Relaxed surfaces of Al2MgSiN4 (Pmn21)

Miller indices refer to the conventional cell with roughly a = 6.3 Å, b = 5.3 Å, c = 5.0 Å. A slab's termination, or an adsorbate's site, needn't be the most stable one. Unless it was free, the lattice is the bulk crystal's, which may come from another functional.

A (110) slab with CO added as an adsorbate (24 Al, 1 C, 12 Mg, 48 N, 1 O and 12 Si atoms), relaxed in r2SCAN+rVV10 with the first 48 atoms held:
98
Lattice="4.9755 8.2622 0 -4.9755 8.2622 0 0 0 25.8144" pbc="T T F"
Mg -2.491 10.029 5.912
Mg 2.485 10.029 5.912
N 0.478 1.879 6.009
N 0.478 10.141 6.009
N -1.851 8.204 6.343
N 3.124 8.204 6.343
Al -0.096 0.228 6.443
Al -0.096 8.49 6.443
N 0.626 4.615 7.025
N 0.626 12.877 7.025
Si 0.029 3.003 7.225
Al -2.573 4.675 7.186
Al 2.403 4.675 7.186
Si 0.029 11.265 7.225
N -1.74 3.072 7.341
N -1.74 11.334 7.341
N -4.235 7.543 7.773
N 0.74 7.543 7.773
Si -2.487 7.647 7.815
Si 2.488 7.647 7.815
Al 0.005 5.889 8.226
N -1.874 6.032 8.157
N 3.102 6.032 8.157
Al 0.005 14.151 8.226
N 0.609 2.481 8.823
N 0.609 10.743 8.823
Al -2.484 10.559 8.938
Al 2.492 10.559 8.938
N -2.068 8.72 9.188
N 2.907 8.72 9.188
Mg 0.063 0.542 9.292
Mg 0.063 8.804 9.292
Mg -2.436 5.309 10.031
Mg 2.54 5.309 10.031
N 0.418 5.365 10.058
N 0.418 13.627 10.058
Al 0.01 3.504 10.27
Al 0.01 11.766 10.27
N -1.877 3.355 10.385
N -1.877 11.617 10.385
Al -2.479 8.195 10.971
Al 2.497 8.195 10.971
N -4.357 8.057 11.115
N 0.619 8.057 11.115
Si -0.007 6.456 11.38
Si -0.007 14.718 11.38
N -1.75 6.546 11.491
N 3.225 6.546 11.491
N 0.735 2.719 11.823
N 0.736 10.999 11.828
Si -2.498 11.085 11.934
Si 2.481 11.083 11.934
N -1.863 9.483 12.2
N 3.094 9.477 12.213
Al -0.003 1.07 12.348
Al 0.015 9.347 12.333
N 0.612 5.925 12.927
N 0.615 14.187 12.928
Al -2.481 5.767 13.037
Al 2.501 5.785 13.049
N -2.048 3.916 13.239
Mg 0.071 3.964 13.285
N -2.085 12.185 13.251
Mg 0.027 12.264 13.279
Mg -2.465 8.723 13.998
Mg 2.57 8.728 14.068
N -4.566 8.794 14.131
N 0.419 8.797 14.137
Al -0.02 6.958 14.37
Al 0.026 15.189 14.426
N -1.901 6.798 14.482
N 3.116 6.794 14.5
Al 2.495 11.661 15.048
N 0.602 11.511 15.072
Al -2.47 11.697 15.098
N 0.633 3.233 15.166
Si -0.071 9.956 15.338
Si 0.003 1.621 15.485
N -1.786 10.004 15.511
N 3.235 10.012 15.542
N 0.766 6.196 15.941
N 0.761 14.409 16.049
Al -0.07 4.592 16.129
Si -2.439 6.269 16.102
Si 2.535 6.265 16.083
N -1.839 4.659 16.253
N -1.823 12.937 16.31
Al 0.001 12.705 16.392
Al -2.6 9.021 16.847
N 0.629 9.492 16.913
N 0.607 1.011 16.964
Al 2.582 9.208 17.066
N -1.867 7.432 17.253
N 2.864 7.438 17.324
Mg 0.161 7.507 17.376
Mg -0.068 15.712 17.415
C 1.154 10.458 17.741
O 0.656 11.635 17.804

A (110) slab with CO added as an adsorbate (24 Al, 1 C, 12 Mg, 48 N, 1 O and 12 Si atoms), relaxed in r2SCAN+rVV10 with the first 48 atoms held:
98
Lattice="4.9755 8.2622 0 -4.9755 8.2622 0 0 0 25.8144" pbc="T T F"
Mg -2.491 10.029 5.912
Mg 2.485 10.029 5.912
N 0.478 1.879 6.009
N 0.478 10.141 6.009
N -1.851 8.204 6.343
N 3.124 8.204 6.343
Al -0.096 0.228 6.443
Al -0.096 8.49 6.443
N 0.626 4.615 7.025
N 0.626 12.877 7.025
Si 0.029 3.003 7.225
Al -2.573 4.675 7.186
Al 2.403 4.675 7.186
Si 0.029 11.265 7.225
N -1.74 3.072 7.341
N -1.74 11.334 7.341
N -4.235 7.543 7.773
N 0.74 7.543 7.773
Si -2.487 7.647 7.815
Si 2.488 7.647 7.815
Al 0.005 5.889 8.226
N -1.874 6.032 8.157
N 3.102 6.032 8.157
Al 0.005 14.151 8.226
N 0.609 2.481 8.823
N 0.609 10.743 8.823
Al -2.484 10.559 8.938
Al 2.492 10.559 8.938
N -2.068 8.72 9.188
N 2.907 8.72 9.188
Mg 0.063 0.542 9.292
Mg 0.063 8.804 9.292
Mg -2.436 5.309 10.031
Mg 2.54 5.309 10.031
N 0.418 5.365 10.058
N 0.418 13.627 10.058
Al 0.01 3.504 10.27
Al 0.01 11.766 10.27
N -1.877 3.355 10.385
N -1.877 11.617 10.385
Al -2.479 8.195 10.971
Al 2.497 8.195 10.971
N -4.357 8.057 11.115
N 0.619 8.057 11.115
Si -0.007 6.456 11.38
Si -0.007 14.718 11.38
N -1.75 6.546 11.491
N 3.225 6.546 11.491
N 0.735 2.717 11.823
N 0.736 10.999 11.827
Si -2.499 11.084 11.935
Si 2.482 11.083 11.933
N -1.862 9.483 12.201
N 3.093 9.476 12.214
Al -0.004 1.068 12.35
Al 0.017 9.345 12.333
N 0.611 5.925 12.927
N 0.615 14.189 12.928
Al -2.481 5.767 13.036
Al 2.499 5.786 13.05
N -2.04 3.919 13.231
Mg 0.078 3.963 13.287
N -2.091 12.187 13.253
Mg 0.016 12.272 13.265
Mg -2.473 8.724 13.997
Mg 2.581 8.722 14.073
N -4.574 8.791 14.135
N 0.426 8.788 14.137
Al -0.025 6.952 14.372
Al 0.027 15.179 14.434
N -1.907 6.799 14.481
N 3.118 6.784 14.507
N 0.603 11.517 15.04
Al 2.498 11.665 15.031
Al -2.469 11.7 15.106
N 0.631 3.236 15.174
Si -0.066 9.955 15.321
Si -0.004 1.623 15.49
N -1.782 10.007 15.501
N 3.228 10.018 15.54
N 0.761 6.194 15.946
Al -0.08 4.593 16.139
Si -2.441 6.273 16.107
Si 2.53 6.266 16.092
N 0.757 14.398 16.071
N -1.852 4.66 16.251
N -1.809 12.935 16.331
Al 0.022 12.662 16.41
Al -2.595 9.024 16.842
N 0.609 9.586 16.923
N -4.363 9.273 16.962
Al 2.54 9.256 17.07
N -1.853 7.439 17.245
N 2.822 7.475 17.313
Mg 0.174 7.554 17.366
Mg -0.101 15.726 17.405
C 0.9 10.786 17.592
O 2.005 10.65 18.25

A (110) slab with CO added as an adsorbate (24 Al, 1 C, 12 Mg, 48 N, 1 O and 12 Si atoms), relaxed in r2SCAN+rVV10 with the first 48 atoms held:
98
Lattice="4.9755 8.2622 0 -4.9755 8.2622 0 0 0 25.8144" pbc="T T F"
Mg -2.491 10.029 5.912
Mg 2.485 10.029 5.912
N 0.478 1.879 6.009
N 0.478 10.141 6.009
N -1.851 8.204 6.343
N 3.124 8.204 6.343
Al -0.096 0.228 6.443
Al -0.096 8.49 6.443
N 0.626 4.615 7.025
N 0.626 12.877 7.025
Si 0.029 3.003 7.225
Al -2.573 4.675 7.186
Al 2.403 4.675 7.186
Si 0.029 11.265 7.225
N -1.74 3.072 7.341
N -1.74 11.334 7.341
N -4.235 7.543 7.773
N 0.74 7.543 7.773
Si -2.487 7.647 7.815
Si 2.488 7.647 7.815
Al 0.005 5.889 8.226
N -1.874 6.032 8.157
N 3.102 6.032 8.157
Al 0.005 14.151 8.226
N 0.609 2.481 8.823
N 0.609 10.743 8.823
Al -2.484 10.559 8.938
Al 2.492 10.559 8.938
N -2.068 8.72 9.188
N 2.907 8.72 9.188
Mg 0.063 0.542 9.292
Mg 0.063 8.804 9.292
Mg -2.436 5.309 10.031
Mg 2.54 5.309 10.031
N 0.418 5.365 10.058
N 0.418 13.627 10.058
Al 0.01 3.504 10.27
Al 0.01 11.766 10.27
N -1.877 3.355 10.385
N -1.877 11.617 10.385
Al -2.479 8.195 10.971
Al 2.497 8.195 10.971
N -4.357 8.057 11.115
N 0.619 8.057 11.115
Si -0.007 6.456 11.38
Si -0.007 14.718 11.38
N -1.75 6.546 11.491
N 3.225 6.546 11.491
N 0.737 2.735 11.824
N 0.737 10.985 11.822
Si -2.495 11.079 11.936
Si 2.481 11.08 11.928
N -1.882 9.477 12.215
N 3.112 9.48 12.196
Al 0.021 1.08 12.347
Al -0.008 9.34 12.346
N 0.609 5.93 12.938
N 0.613 14.18 12.923
Al -2.478 5.778 13.033
Al 2.495 5.766 13.04
N -2.072 3.924 13.239
Mg 0.053 3.976 13.279
N -2.062 12.169 13.26
Mg 0.053 12.224 13.278
Mg 2.497 8.725 13.995
Mg -2.386 8.75 14.1
N -4.513 8.812 14.121
N 0.371 8.813 14.131
Al 0.006 6.978 14.414
Al 0.009 15.248 14.355
N -1.879 6.783 14.506
N 3.102 6.805 14.48
Al 2.483 11.639 15.046
N 0.634 3.257 15.141
N 0.606 11.491 15.146
Al -2.465 11.635 15.095
N 3.252 10.005 15.418
Si 0.009 1.644 15.453
Si 0.01 9.87 15.547
N -1.75 9.989 15.654
N 0.728 14.44 15.945
Si -2.495 6.189 16.023
N 0.76 6.196 15.991
Al -0.075 4.594 16.139
Si 2.528 6.259 16.056
Al -0.09 12.834 16.127
N -1.861 4.624 16.277
N -1.86 12.921 16.289
Al 2.53 9.123 16.821
N 0.777 9.322 16.934
N 0.513 1.136 16.987
Al -2.668 9.273 17.125
N -2.28 7.375 17.265
N 2.926 7.398 17.307
Mg 0.003 15.778 17.377
Mg 0.667 7.463 17.691
C -1.413 7.746 18.227
O -1.733 8.955 18.675

A (110) slab with CO added as an adsorbate (24 Al, 1 C, 12 Mg, 48 N, 1 O and 12 Si atoms), relaxed in r2SCAN+rVV10 with the first 48 atoms held:
98
Lattice="4.9755 8.2622 0 -4.9755 8.2622 0 0 0 25.8144" pbc="T T F"
Mg -2.491 10.029 5.912
Mg 2.485 10.029 5.912
N 0.478 1.879 6.009
N 0.478 10.141 6.009
N -1.851 8.204 6.343
N 3.124 8.204 6.343
Al -0.096 0.228 6.443
Al -0.096 8.49 6.443
N 0.626 4.615 7.025
N 0.626 12.877 7.025
Si 0.029 3.003 7.225
Al -2.573 4.675 7.186
Al 2.403 4.675 7.186
Si 0.029 11.265 7.225
N -1.74 3.072 7.341
N -1.74 11.334 7.341
N -4.235 7.543 7.773
N 0.74 7.543 7.773
Si -2.487 7.647 7.815
Si 2.488 7.647 7.815
Al 0.005 5.889 8.226
N -1.874 6.032 8.157
N 3.102 6.032 8.157
Al 0.005 14.151 8.226
N 0.609 2.481 8.823
N 0.609 10.743 8.823
Al -2.484 10.559 8.938
Al 2.492 10.559 8.938
N -2.068 8.72 9.188
N 2.907 8.72 9.188
Mg 0.063 0.542 9.292
Mg 0.063 8.804 9.292
Mg -2.436 5.309 10.031
Mg 2.54 5.309 10.031
N 0.418 5.365 10.058
N 0.418 13.627 10.058
Al 0.01 3.504 10.27
Al 0.01 11.766 10.27
N -1.877 3.355 10.385
N -1.877 11.617 10.385
Al -2.479 8.195 10.971
Al 2.497 8.195 10.971
N -4.357 8.057 11.115
N 0.619 8.057 11.115
Si -0.007 6.456 11.38
Si -0.007 14.718 11.38
N -1.75 6.546 11.491
N 3.225 6.546 11.491
N 0.737 2.735 11.824
N 0.737 10.984 11.821
Si -2.495 11.08 11.936
Si 2.48 11.079 11.927
N -1.882 9.477 12.215
N 3.112 9.48 12.196
Al 0.021 1.08 12.348
Al -0.007 9.338 12.347
N 0.607 5.931 12.94
N 0.613 14.181 12.923
Al -2.477 5.777 13.033
Al 2.493 5.768 13.038
N -2.072 3.923 13.237
Mg 0.051 3.976 13.279
N -2.063 12.173 13.256
Mg 0.052 12.224 13.277
Mg 2.504 8.725 13.996
Mg -2.392 8.747 14.098
N -4.517 8.812 14.124
N 0.378 8.811 14.131
Al 0.006 6.978 14.419
Al 0.006 15.246 14.355
N -1.88 6.782 14.508
N 3.099 6.803 14.479
Al 2.485 11.636 15.042
N 0.63 3.262 15.14
N 0.609 11.49 15.143
Al -2.47 11.644 15.087
N 3.253 10.003 15.428
Si 0.015 1.647 15.462
Si 0.008 9.871 15.539
N -1.747 10.004 15.63
N 0.72 14.435 15.944
Si -2.502 6.179 16.02
N 0.755 6.201 16.005
Al -0.079 4.596 16.146
Si 2.526 6.263 16.056
Al -0.094 12.829 16.125
N -1.867 4.616 16.271
N -1.864 12.924 16.289
Al 2.51 9.132 16.823
N 0.751 9.318 16.941
N 0.537 1.147 16.993
Al -2.634 9.278 17.107
N -2.291 7.389 17.233
N 2.926 7.41 17.302
Mg 0.008 15.792 17.367
Mg 0.7 7.462 17.712
C -1.688 7.988 18.277
O -0.782 7.434 18.979

A (110) slab with CO added as an adsorbate (24 Al, 1 C, 12 Mg, 48 N, 1 O and 12 Si atoms), relaxed in r2SCAN+rVV10 with the first 48 atoms held:
98
Lattice="4.9755 8.2622 0 -4.9755 8.2622 0 0 0 25.8144" pbc="T T F"
Mg -2.491 10.029 5.912
Mg 2.485 10.029 5.912
N 0.478 1.879 6.009
N 0.478 10.141 6.009
N -1.851 8.204 6.343
N 3.124 8.204 6.343
Al -0.096 0.228 6.443
Al -0.096 8.49 6.443
N 0.626 4.615 7.025
N 0.626 12.877 7.025
Si 0.029 3.003 7.225
Al -2.573 4.675 7.186
Al 2.403 4.675 7.186
Si 0.029 11.265 7.225
N -1.74 3.072 7.341
N -1.74 11.334 7.341
N -4.235 7.543 7.773
N 0.74 7.543 7.773
Si -2.487 7.647 7.815
Si 2.488 7.647 7.815
Al 0.005 5.889 8.226
N -1.874 6.032 8.157
N 3.102 6.032 8.157
Al 0.005 14.151 8.226
N 0.609 2.481 8.823
N 0.609 10.743 8.823
Al -2.484 10.559 8.938
Al 2.492 10.559 8.938
N -2.068 8.72 9.188
N 2.907 8.72 9.188
Mg 0.063 0.542 9.292
Mg 0.063 8.804 9.292
Mg -2.436 5.309 10.031
Mg 2.54 5.309 10.031
N 0.418 5.365 10.058
N 0.418 13.627 10.058
Al 0.01 3.504 10.27
Al 0.01 11.766 10.27
N -1.877 3.355 10.385
N -1.877 11.617 10.385
Al -2.479 8.195 10.971
Al 2.497 8.195 10.971
N -4.357 8.057 11.115
N 0.619 8.057 11.115
Si -0.007 6.456 11.38
Si -0.007 14.718 11.38
N -1.75 6.546 11.491
N 3.225 6.546 11.491
N 0.737 2.727 11.822
N 0.736 10.997 11.828
Si -2.495 11.082 11.934
Si 2.48 11.085 11.933
N -1.868 9.481 12.201
N 3.106 9.482 12.198
Al 0.009 1.079 12.344
Al 0.011 9.345 12.345
N 0.611 5.921 12.928
N 0.611 14.184 12.927
Al -2.48 5.77 13.042
Al 2.497 5.771 13.043
N -2.062 3.914 13.253
Mg 0.06 3.966 13.281
N -2.077 12.174 13.256
Mg 0.041 12.238 13.294
Mg -2.427 8.729 14.021
Mg 2.555 8.728 14.016
N -4.558 8.812 14.128
N 0.422 8.811 14.132
Al 0.005 6.974 14.376
Al 0.002 15.225 14.384
N -1.878 6.786 14.494
N 3.092 6.792 14.492
N 0.608 11.507 15.135
Al 2.483 11.648 15.069
Al -2.474 11.657 15.093
N 0.614 3.246 15.16
Si 0.001 1.63 15.494
Si 0.002 9.903 15.485
N -1.748 9.992 15.542
N 3.227 9.997 15.534
N 0.744 6.201 15.976
N 0.742 14.46 15.975
Al -0.096 4.599 16.13
Si -2.471 6.274 16.089
Si 2.52 6.258 16.088
Al -0.046 12.817 16.239
N -1.881 4.651 16.3
N -1.85 12.92 16.292
Al -2.59 9.045 16.867
Al 2.394 9.047 16.856
N 0.631 1.074 16.971
N 0.639 9.374 16.982
N -2.004 7.398 17.305
N 2.95 7.397 17.304
Mg 0.004 7.523 17.393
Mg -0.017 15.773 17.384
C 0.755 12.141 18.114
O 1.14 11.925 19.151

A (110) slab (24 Al, 12 Mg, 48 N and 12 Si atoms), relaxed in HSE06+D4 with the first 48 atoms held:
96
Lattice="4.9755 8.2622 0 -4.9755 8.2622 0 0 0 25.8144" pbc="T T F"
Mg -2.491 10.029 5.912
Mg 2.485 10.029 5.912
N 0.478 1.879 6.009
N 0.478 10.141 6.009
N -1.851 8.204 6.343
N 3.124 8.204 6.343
Al -0.096 0.228 6.443
Al -0.096 8.49 6.443
N 0.626 4.615 7.025
N 0.626 12.877 7.025
Si 0.029 3.003 7.225
Al -2.573 4.675 7.186
Al 2.403 4.675 7.186
Si 0.029 11.265 7.225
N -1.74 3.072 7.341
N -1.74 11.334 7.341
N -4.235 7.543 7.773
N 0.74 7.543 7.773
Si -2.487 7.647 7.815
Si 2.488 7.647 7.815
Al 0.005 5.889 8.226
N -1.874 6.032 8.157
N 3.102 6.032 8.157
Al 0.005 14.151 8.226
N 0.609 2.481 8.823
N 0.609 10.743 8.823
Al -2.484 10.559 8.938
Al 2.492 10.559 8.938
N -2.068 8.72 9.188
N 2.907 8.72 9.188
Mg 0.063 0.542 9.292
Mg 0.063 8.804 9.292
Mg -2.436 5.309 10.031
Mg 2.54 5.309 10.031
N 0.418 5.365 10.058
N 0.418 13.627 10.058
Al 0.01 3.504 10.27
Al 0.01 11.766 10.27
N -1.877 3.355 10.385
N -1.877 11.617 10.385
Al -2.479 8.195 10.971
Al 2.497 8.195 10.971
N -4.357 8.057 11.115
N 0.619 8.057 11.115
Si -0.007 6.456 11.38
Si -0.007 14.718 11.38
N -1.75 6.546 11.491
N 3.225 6.546 11.491
N 0.739 2.728 11.813
N 0.739 10.99 11.813
Si -2.497 11.082 11.923
Si 2.479 11.082 11.923
N -1.869 9.485 12.186
N 3.106 9.485 12.186
Al 0.006 1.084 12.328
Al 0.006 9.346 12.328
N 0.61 5.913 12.916
N 0.61 14.176 12.916
Al -2.482 5.767 13.029
Al 2.494 5.767 13.029
N -2.07 3.913 13.233
N -2.07 12.175 13.233
Mg 0.042 3.967 13.255
Mg 0.042 12.229 13.255
Mg -2.433 8.73 13.99
Mg 2.542 8.73 13.99
N -4.556 8.817 14.098
N 0.42 8.817 14.098
Al 0 6.984 14.345
Al 0 15.246 14.345
N -1.88 6.801 14.458
N 3.095 6.801 14.458
N 0.61 3.243 15.118
N 0.61 11.505 15.118
Al -2.488 11.648 15.052
Al 2.488 11.648 15.052
Si -0.003 1.63 15.458
Si -0.003 9.892 15.458
N -1.75 9.995 15.498
N 3.226 9.995 15.498
N 0.746 6.203 15.933
N 0.746 14.466 15.933
Si -2.462 6.272 16.046
Si 2.514 6.272 16.046
Al -0.093 4.607 16.069
Al -0.093 12.869 16.069
N -1.865 4.663 16.242
N -1.865 12.925 16.242
Al -2.592 9.041 16.812
Al 2.384 9.041 16.812
N 0.635 1.071 16.925
N 0.635 9.333 16.925
N -2.013 7.399 17.254
N 2.963 7.399 17.254
Mg -0.015 7.514 17.339
Mg -0.015 15.777 17.339

A (110) slab with CO added as an adsorbate (24 Al, 1 C, 12 Mg, 48 N, 1 O and 12 Si atoms), relaxed in HSE06+D4 with the first 48 atoms held:
98
Lattice="4.9755 8.2622 0 -4.9755 8.2622 0 0 0 25.8144" pbc="T T F"
Mg -2.491 10.029 5.912
Mg 2.485 10.029 5.912
N 0.478 1.879 6.009
N 0.478 10.141 6.009
N -1.851 8.204 6.343
N 3.124 8.204 6.343
Al -0.096 0.228 6.443
Al -0.096 8.49 6.443
N 0.626 4.615 7.025
N 0.626 12.877 7.025
Si 0.029 3.003 7.225
Al -2.573 4.675 7.186
Al 2.403 4.675 7.186
Si 0.029 11.265 7.225
N -1.74 3.072 7.341
N -1.74 11.334 7.341
N -4.235 7.543 7.773
N 0.74 7.543 7.773
Si -2.487 7.647 7.815
Si 2.488 7.647 7.815
Al 0.005 5.889 8.226
N -1.874 6.032 8.157
N 3.102 6.032 8.157
Al 0.005 14.151 8.226
N 0.609 2.481 8.823
N 0.609 10.743 8.823
Al -2.484 10.559 8.938
Al 2.492 10.559 8.938
N -2.068 8.72 9.188
N 2.907 8.72 9.188
Mg 0.063 0.542 9.292
Mg 0.063 8.804 9.292
Mg -2.436 5.309 10.031
Mg 2.54 5.309 10.031
N 0.418 5.365 10.058
N 0.418 13.627 10.058
Al 0.01 3.504 10.27
Al 0.01 11.766 10.27
N -1.877 3.355 10.385
N -1.877 11.617 10.385
Al -2.479 8.195 10.971
Al 2.497 8.195 10.971
N -4.357 8.057 11.115
N 0.619 8.057 11.115
Si -0.007 6.456 11.38
Si -0.007 14.718 11.38
N -1.75 6.546 11.491
N 3.225 6.546 11.491
N 0.736 2.715 11.813
N 0.736 10.996 11.818
Si -2.5 11.083 11.922
Si 2.478 11.081 11.922
N -1.863 9.486 12.187
N 3.093 9.479 12.201
Al -0.007 1.071 12.333
Al 0.012 9.348 12.318
N 0.612 5.915 12.914
N 0.615 14.179 12.914
Al -2.485 5.761 13.021
Al 2.497 5.779 13.033
N -2.049 3.917 13.214
N -2.086 12.186 13.227
Mg 0.06 3.962 13.256
Mg 0.016 12.265 13.252
Mg -2.473 8.717 13.964
Mg 2.559 8.722 14.038
N -4.565 8.79 14.102
N 0.417 8.792 14.109
Al -0.025 6.959 14.338
N -1.902 6.802 14.447
Al 0.021 15.189 14.393
N 3.114 6.799 14.466
N 0.598 11.506 15.027
Al 2.49 11.658 15.009
N 0.628 3.231 15.125
Al -2.475 11.695 15.059
Si -0.078 9.955 15.296
Si -0.001 1.62 15.442
N -1.79 10.003 15.464
N 3.233 10.012 15.495
N 0.764 6.194 15.904
Si 2.533 6.265 16.04
N 0.758 14.405 16.006
Al -0.078 4.596 16.069
Si -2.445 6.266 16.055
N -1.842 4.66 16.205
Al -0.002 12.703 16.339
N -1.823 12.938 16.261
Al -2.61 9.015 16.786
N 0.605 1.012 16.916
N 0.621 9.489 16.863
Al 2.574 9.202 17.005
N -1.879 7.433 17.201
N 2.869 7.441 17.271
Mg 0.136 7.513 17.309
Mg -0.074 15.716 17.35
C 1.151 10.451 17.677
O 0.657 11.622 17.748
